Relaxed structures from a DFT study of MoCl5 adsorbed on Mo(110) precovered with 8.0 Cl per nm²

They can include metastable forms and reference structures, such as a clean host or a free molecule. Learned potentials proposed many of the starting structures, and made any amorphous part.

A slab (Cl14Mo65, net moment 2 μB), relaxed in rev-vdW-DF2 with the first 32 atoms held:
79
Lattice="10.9074 0 0 -3.6358 10.2836 0 0 0 27.5" pbc="T T F"
Mo 0 0 6
Mo 2.727 0 6
Mo 5.454 0 6
Mo 8.181 0 6
Mo -0.909 2.571 6
Mo 1.818 2.571 6
Mo 4.545 2.571 6
Mo 7.272 2.571 6
Mo -1.818 5.142 6
Mo 0.909 5.142 6
Mo 3.636 5.142 6
Mo 6.363 5.142 6
Mo -2.727 7.713 6
Mo 0 7.713 6
Mo 2.727 7.713 6
Mo 5.454 7.713 6
Mo 0.909 1.285 8.226
Mo 3.636 1.285 8.226
Mo 6.363 1.285 8.226
Mo 9.089 1.285 8.226
Mo 0 3.856 8.226
Mo 2.727 3.856 8.226
Mo 5.454 3.856 8.226
Mo 8.181 3.856 8.226
Mo -0.909 6.427 8.226
Mo 1.818 6.427 8.226
Mo 4.545 6.427 8.226
Mo 7.272 6.427 8.226
Mo -1.818 8.998 8.226
Mo 0.909 8.998 8.226
Mo 3.636 8.998 8.226
Mo 6.363 8.998 8.226
Mo 5.469 0.005 10.363
Mo 9.08 5.112 10.4
Mo 0.007 7.689 10.41
Mo 2.692 7.74 10.428
Mo 2.693 0.007 10.483
Mo -0.893 2.556 10.459
Mo 1.821 2.574 10.484
Mo 4.54 2.592 10.458
Mo 7.268 2.568 10.474
Mo 6.367 5.134 10.537
Mo 0.933 5.155 10.45
Mo 3.627 5.161 10.472
Mo -2.711 7.697 10.472
Mo 5.45 7.723 10.48
Mo 4.54 10.279 10.496
Mo 7.27 10.274 10.536
Mo 3.69 1.288 12.522
Mo -0.012 3.767 12.549
Mo 4.398 6.565 12.542
Mo 1.006 9.135 12.544
Mo 6.268 1.327 12.63
Mo -1.033 6.229 12.57
Mo -1.706 8.92 12.582
Mo 9.131 1.316 12.674
Mo 2.713 3.868 12.719
Mo 5.406 3.925 12.717
Mo 8.228 3.851 12.663
Mo 1.747 6.403 12.672
Mo 7.176 6.461 12.736
Mo 3.68 9.044 12.72
Mo 6.483 8.953 12.703
Mo 0.956 1.294 12.945
Cl 0.017 7.689 14.31
Cl 6.748 2.842 14.539
Cl 2.766 2.051 14.61
Cl 8.603 5.546 14.612
Cl 5.455 5.771 14.552
Cl 5.153 9.813 14.586
Cl 2.167 9.963 14.576
Cl -0.474 2.469 14.664
Cl -2.737 9.66 14.656
Cl 2.091 5.187 14.846
Cl 3.223 7.614 16.836
Cl 4.035 3.848 17.263
Mo 2.567 5.553 17.491
Cl 0.35 5.108 17.593
Cl 2.871 5.87 19.715

A slab (Cl14Mo65, net moment 0.8 μB), relaxed in rev-vdW-DF2 with the first 32 atoms held:
79
Lattice="10.9074 0 0 -3.6358 10.2836 0 0 0 27.5" pbc="T T F"
Mo 0 0 6
Mo 2.727 0 6
Mo 5.454 0 6
Mo 8.181 0 6
Mo -0.909 2.571 6
Mo 1.818 2.571 6
Mo 4.545 2.571 6
Mo 7.272 2.571 6
Mo -1.818 5.142 6
Mo 0.909 5.142 6
Mo 3.636 5.142 6
Mo 6.363 5.142 6
Mo -2.727 7.713 6
Mo 0 7.713 6
Mo 2.727 7.713 6
Mo 5.454 7.713 6
Mo 0.909 1.285 8.226
Mo 3.636 1.285 8.226
Mo 6.363 1.285 8.226
Mo 9.089 1.285 8.226
Mo 0 3.856 8.226
Mo 2.727 3.856 8.226
Mo 5.454 3.856 8.226
Mo 8.181 3.856 8.226
Mo -0.909 6.427 8.226
Mo 1.818 6.427 8.226
Mo 4.545 6.427 8.226
Mo 7.272 6.427 8.226
Mo -1.818 8.998 8.226
Mo 0.909 8.998 8.226
Mo 3.636 8.998 8.226
Mo 6.363 8.998 8.226
Mo 2.755 0.029 10.433
Mo 8.189 0.011 10.405
Mo 7.262 2.538 10.426
Mo -2.723 7.701 10.438
Mo -0.029 7.703 10.44
Mo 2.724 7.708 10.423
Mo 0.02 0.011 10.479
Mo -0.904 2.577 10.451
Mo 1.816 2.583 10.49
Mo 4.537 2.579 10.499
Mo 0.883 5.135 10.487
Mo 6.332 5.141 10.469
Mo 9.073 5.134 10.496
Mo 3.615 5.175 10.494
Mo 5.477 7.72 10.464
Mo 1.823 10.266 10.453
Mo 0.922 8.947 12.542
Mo 0.905 1.244 12.62
Mo 9.142 1.212 12.604
Mo 3.659 1.334 12.618
Mo 8.087 3.805 12.573
Mo 5.466 3.89 12.569
Mo 1.656 6.465 12.602
Mo -1.816 9.057 12.645
Mo 3.785 9.059 12.562
Mo -0.007 3.866 12.723
Mo 4.477 6.511 12.668
Mo 6.454 8.9 12.722
Mo 6.329 1.311 12.766
Mo 2.715 3.83 12.794
Mo 7.194 6.458 12.756
Mo -1.051 6.573 12.854
Cl -1.522 4.667 14.445
Cl 4.81 0.107 14.506
Cl 7.746 0.353 14.478
Cl 4.341 4.896 14.473
Cl 3.093 7.617 14.476
Cl -0.382 1.977 14.567
Cl 6.639 3.022 14.571
Cl 1.404 4.895 14.565
Cl 2.935 2.376 14.771
Cl -1.83 10.078 14.91
Mo -2.617 7.88 14.954
Cl 6.915 5.999 15.205
Cl -0.282 7.309 15.184
Cl 6.193 8.97 15.186
Cl -2.503 7.968 17.349

A slab (Cl14Mo65, net moment 2 μB), relaxed in rev-vdW-DF2 with the first 32 atoms held:
79
Lattice="10.9074 0 0 -3.6358 10.2836 0 0 0 27.5" pbc="T T F"
Mo 0 0 6
Mo 2.727 0 6
Mo 5.454 0 6
Mo 8.181 0 6
Mo -0.909 2.571 6
Mo 1.818 2.571 6
Mo 4.545 2.571 6
Mo 7.272 2.571 6
Mo -1.818 5.142 6
Mo 0.909 5.142 6
Mo 3.636 5.142 6
Mo 6.363 5.142 6
Mo -2.727 7.713 6
Mo 0 7.713 6
Mo 2.727 7.713 6
Mo 5.454 7.713 6
Mo 0.909 1.285 8.226
Mo 3.636 1.285 8.226
Mo 6.363 1.285 8.226
Mo 9.089 1.285 8.226
Mo 0 3.856 8.226
Mo 2.727 3.856 8.226
Mo 5.454 3.856 8.226
Mo 8.181 3.856 8.226
Mo -0.909 6.427 8.226
Mo 1.818 6.427 8.226
Mo 4.545 6.427 8.226
Mo 7.272 6.427 8.226
Mo -1.818 8.998 8.226
Mo 0.909 8.998 8.226
Mo 3.636 8.998 8.226
Mo 6.363 8.998 8.226
Mo 2.714 0.009 10.447
Mo 1.815 2.587 10.426
Mo 4.544 2.572 10.437
Mo 6.349 5.151 10.397
Mo 2.742 7.701 10.416
Mo 8.178 7.713 10.438
Mo 7.257 10.282 10.428
Mo 5.453 0.01 10.491
Mo 8.182 0.006 10.477
Mo 7.291 2.546 10.503
Mo -0.894 2.561 10.517
Mo -1.788 5.132 10.503
Mo 0.902 5.139 10.476
Mo 3.65 5.166 10.466
Mo -0.011 7.71 10.492
Mo 5.437 7.691 10.466
Mo 2.698 3.804 12.499
Mo 6.403 9.042 12.499
Mo 0.906 1.294 12.627
Mo 6.34 1.303 12.618
Mo 5.488 3.885 12.648
Mo 8.133 3.891 12.551
Mo -0.935 6.444 12.622
Mo 7.253 6.383 12.647
Mo 0.961 8.962 12.566
Mo 3.601 1.244 12.662
Mo 4.55 6.422 12.658
Mo 1.819 6.474 12.672
Mo -1.79 9.048 12.665
Mo 3.593 8.974 12.67
Mo 9.143 1.264 12.868
Mo 0.039 3.822 12.874
Cl 5.041 2.306 14.546
Cl -2.323 7.338 14.545
Cl 10.638 0.093 14.586
Cl 7.472 0.3 14.585
Cl 1.648 2.813 14.596
Cl 5.852 5.497 14.605
Cl 0.38 5.72 14.598
Cl 3.277 7.304 14.606
Cl -0.173 9.76 14.608
Cl 9.167 3.161 14.655
Cl 5.67 8.201 17.142
Cl 2.17 9.281 17.539
Cl 8.562 1.437 17.878
Mo 4.285 9.597 18.228
Cl 4.403 9.157 20.421

A slab (Cl14Mo65, net moment 2 μB), relaxed in rev-vdW-DF2 with the first 32 atoms held:
79
Lattice="10.9074 0 0 -3.6358 10.2836 0 0 0 27.5" pbc="T T F"
Mo 0 0 6
Mo 2.727 0 6
Mo 5.454 0 6
Mo 8.181 0 6
Mo -0.909 2.571 6
Mo 1.818 2.571 6
Mo 4.545 2.571 6
Mo 7.272 2.571 6
Mo -1.818 5.142 6
Mo 0.909 5.142 6
Mo 3.636 5.142 6
Mo 6.363 5.142 6
Mo -2.727 7.713 6
Mo 0 7.713 6
Mo 2.727 7.713 6
Mo 5.454 7.713 6
Mo 0.909 1.285 8.226
Mo 3.636 1.285 8.226
Mo 6.363 1.285 8.226
Mo 9.089 1.285 8.226
Mo 0 3.856 8.226
Mo 2.727 3.856 8.226
Mo 5.454 3.856 8.226
Mo 8.181 3.856 8.226
Mo -0.909 6.427 8.226
Mo 1.818 6.427 8.226
Mo 4.545 6.427 8.226
Mo 7.272 6.427 8.226
Mo -1.818 8.998 8.226
Mo 0.909 8.998 8.226
Mo 3.636 8.998 8.226
Mo 6.363 8.998 8.226
Mo -0.001 0.015 10.36
Mo 1.809 2.576 10.43
Mo 3.643 5.128 10.361
Mo 2.745 7.686 10.435
Mo 5.455 7.715 10.417
Mo 8.16 7.744 10.431
Mo 2.719 0.001 10.499
Mo -0.9 2.579 10.49
Mo 4.541 2.558 10.474
Mo 7.27 2.575 10.528
Mo -1.811 5.134 10.505
Mo 0.919 5.134 10.512
Mo 6.368 5.161 10.46
Mo 0.003 7.712 10.497
Mo 1.827 10.28 10.492
Mo 4.541 10.262 10.463
Mo 4.377 6.3 12.522
Mo 6.566 9.125 12.529
Mo 0.859 1.137 12.571
Mo 3.63 1.373 12.615
Mo 2.826 3.999 12.558
Mo -1.054 6.516 12.576
Mo 1.034 8.897 12.606
Mo 6.365 1.241 12.679
Mo 9.038 1.308 12.657
Mo 5.536 3.817 12.712
Mo 8.176 3.876 12.665
Mo 7.206 6.435 12.665
Mo 3.699 8.984 12.665
Mo 0.075 3.783 12.776
Mo 1.738 6.464 12.784
Mo -1.7 8.943 12.812
Cl 5.464 7.715 14.275
Cl 1.755 2.631 14.384
Cl 7.571 0.234 14.637
Cl 5.035 2.164 14.608
Cl 9.427 2.899 14.605
Cl 6.938 4.874 14.627
Cl 3.217 5.507 14.613
Cl 0.085 5.742 14.572
Cl -3.191 9.941 14.616
Cl -0.068 9.345 14.764
Cl -1.871 7.456 16.874
Cl 2.028 8.011 16.916
Mo -0.068 8.72 17.402
Cl 3.207 0.658 17.601
Cl -0.024 8.231 19.613

A slab (Cl14Mo65, net moment 1.4 μB), relaxed in rev-vdW-DF2 with the first 32 atoms held:
79
Lattice="10.9074 0 0 -3.6358 10.2836 0 0 0 27.5" pbc="T T F"
Mo 0 0 6
Mo 2.727 0 6
Mo 5.454 0 6
Mo 8.181 0 6
Mo -0.909 2.571 6
Mo 1.818 2.571 6
Mo 4.545 2.571 6
Mo 7.272 2.571 6
Mo -1.818 5.142 6
Mo 0.909 5.142 6
Mo 3.636 5.142 6
Mo 6.363 5.142 6
Mo -2.727 7.713 6
Mo 0 7.713 6
Mo 2.727 7.713 6
Mo 5.454 7.713 6
Mo 0.909 1.285 8.226
Mo 3.636 1.285 8.226
Mo 6.363 1.285 8.226
Mo 9.089 1.285 8.226
Mo 0 3.856 8.226
Mo 2.727 3.856 8.226
Mo 5.454 3.856 8.226
Mo 8.181 3.856 8.226
Mo -0.909 6.427 8.226
Mo 1.818 6.427 8.226
Mo 4.545 6.427 8.226
Mo 7.272 6.427 8.226
Mo -1.818 8.998 8.226
Mo 0.909 8.998 8.226
Mo 3.636 8.998 8.226
Mo 6.363 8.998 8.226
Mo 1.817 2.571 10.447
Mo 6.349 5.148 10.443
Mo 2.739 7.701 10.444
Mo 8.171 7.725 10.437
Mo 4.559 10.279 10.441
Mo 2.732 0.003 10.458
Mo 5.43 0.017 10.484
Mo -0.908 2.576 10.457
Mo 4.544 2.565 10.456
Mo 7.271 2.572 10.465
Mo -1.794 5.126 10.483
Mo 0.902 5.138 10.456
Mo 3.648 5.159 10.459
Mo 0.002 7.713 10.463
Mo 5.454 7.712 10.545
Mo 7.256 10.262 10.453
Mo 6.394 1.248 12.544
Mo 0.931 1.317 12.525
Mo 2.704 3.819 12.534
Mo 8.151 3.893 12.54
Mo -0.957 6.447 12.54
Mo 0.953 8.982 12.541
Mo 9.123 1.31 12.672
Mo 5.41 3.83 12.672
Mo 1.806 6.378 12.67
Mo 4.515 6.375 12.651
Mo 7.339 6.393 12.686
Mo -1.808 9.036 12.668
Mo 3.575 9.049 12.685
Mo 6.399 9.049 12.655
Mo 3.58 1.33 12.93
Mo 0.058 3.817 12.931
Cl 3.207 7.335 14.543
Cl 5.359 2.109 14.605
Cl 1.777 2.539 14.583
Cl 9.187 3.034 14.6
Cl 5.868 5.463 14.557
Cl 0.202 5.747 14.581
Cl 7.71 8.108 14.581
Cl -0.207 9.678 14.596
Cl 5.069 9.968 14.578
Cl 3.45 4.497 16.76
Cl 1.088 7.691 17.375
Cl 0.459 4.567 17.927
Cl 4.229 7.34 18.035
Mo 2.345 5.953 18.113
Cl 2.499 5.651 20.315

A slab (Cl9Mo64), relaxed in rev-vdW-DF2 with the first 32 atoms held:
73
Lattice="10.9074 0 0 -3.6358 10.2836 0 0 0 27.5" pbc="T T F"
Mo 0 0 6
Mo 2.727 0 6
Mo 5.454 0 6
Mo 8.181 0 6
Mo -0.909 2.571 6
Mo 1.818 2.571 6
Mo 4.545 2.571 6
Mo 7.272 2.571 6
Mo -1.818 5.142 6
Mo 0.909 5.142 6
Mo 3.636 5.142 6
Mo 6.363 5.142 6
Mo -2.727 7.713 6
Mo 0 7.713 6
Mo 2.727 7.713 6
Mo 5.454 7.713 6
Mo 0.909 1.285 8.226
Mo 3.636 1.285 8.226
Mo 6.363 1.285 8.226
Mo 9.089 1.285 8.226
Mo 0 3.856 8.226
Mo 2.727 3.856 8.226
Mo 5.454 3.856 8.226
Mo 8.181 3.856 8.226
Mo -0.909 6.427 8.226
Mo 1.818 6.427 8.226
Mo 4.545 6.427 8.226
Mo 7.272 6.427 8.226
Mo -1.818 8.998 8.226
Mo 0.909 8.998 8.226
Mo 3.636 8.998 8.226
Mo 6.363 8.998 8.226
Mo 2.695 0.007 10.438
Mo 3.649 5.154 10.397
Mo 8.173 7.73 10.433
Mo 4.548 10.257 10.422
Mo 7.255 10.282 10.381
Mo 5.45 0.003 10.472
Mo -0.906 2.566 10.473
Mo 1.807 2.572 10.453
Mo 4.52 2.568 10.475
Mo 7.258 2.581 10.502
Mo -1.791 5.119 10.495
Mo 0.934 5.128 10.523
Mo 6.37 5.151 10.461
Mo 0.034 7.69 10.487
Mo 2.746 7.711 10.524
Mo 5.454 7.73 10.451
Mo 0.857 1.129 12.548
Mo 6.442 1.217 12.569
Mo 9.057 1.282 12.617
Mo 2.823 4.046 12.575
Mo 4.475 6.356 12.583
Mo 7.295 6.373 12.582
Mo -0.982 6.487 12.587
Mo -1.748 8.908 12.639
Mo 0.783 9.093 12.569
Mo 6.375 9.098 12.618
Mo 3.627 1.343 12.674
Mo 5.512 3.849 12.725
Mo 8.203 3.838 12.669
Mo 3.624 9.009 12.723
Mo 0.044 3.777 12.77
Mo 1.795 6.475 12.924
Cl 1.84 2.544 14.377
Cl 5.142 8.037 14.484
Cl 5.203 1.992 14.567
Cl 6.931 4.926 14.612
Cl 0.043 5.635 14.632
Cl 1.948 8.486 14.62
Cl -2.95 9.749 14.601
Cl 9.319 2.682 14.657
Cl 3.304 5.409 14.675
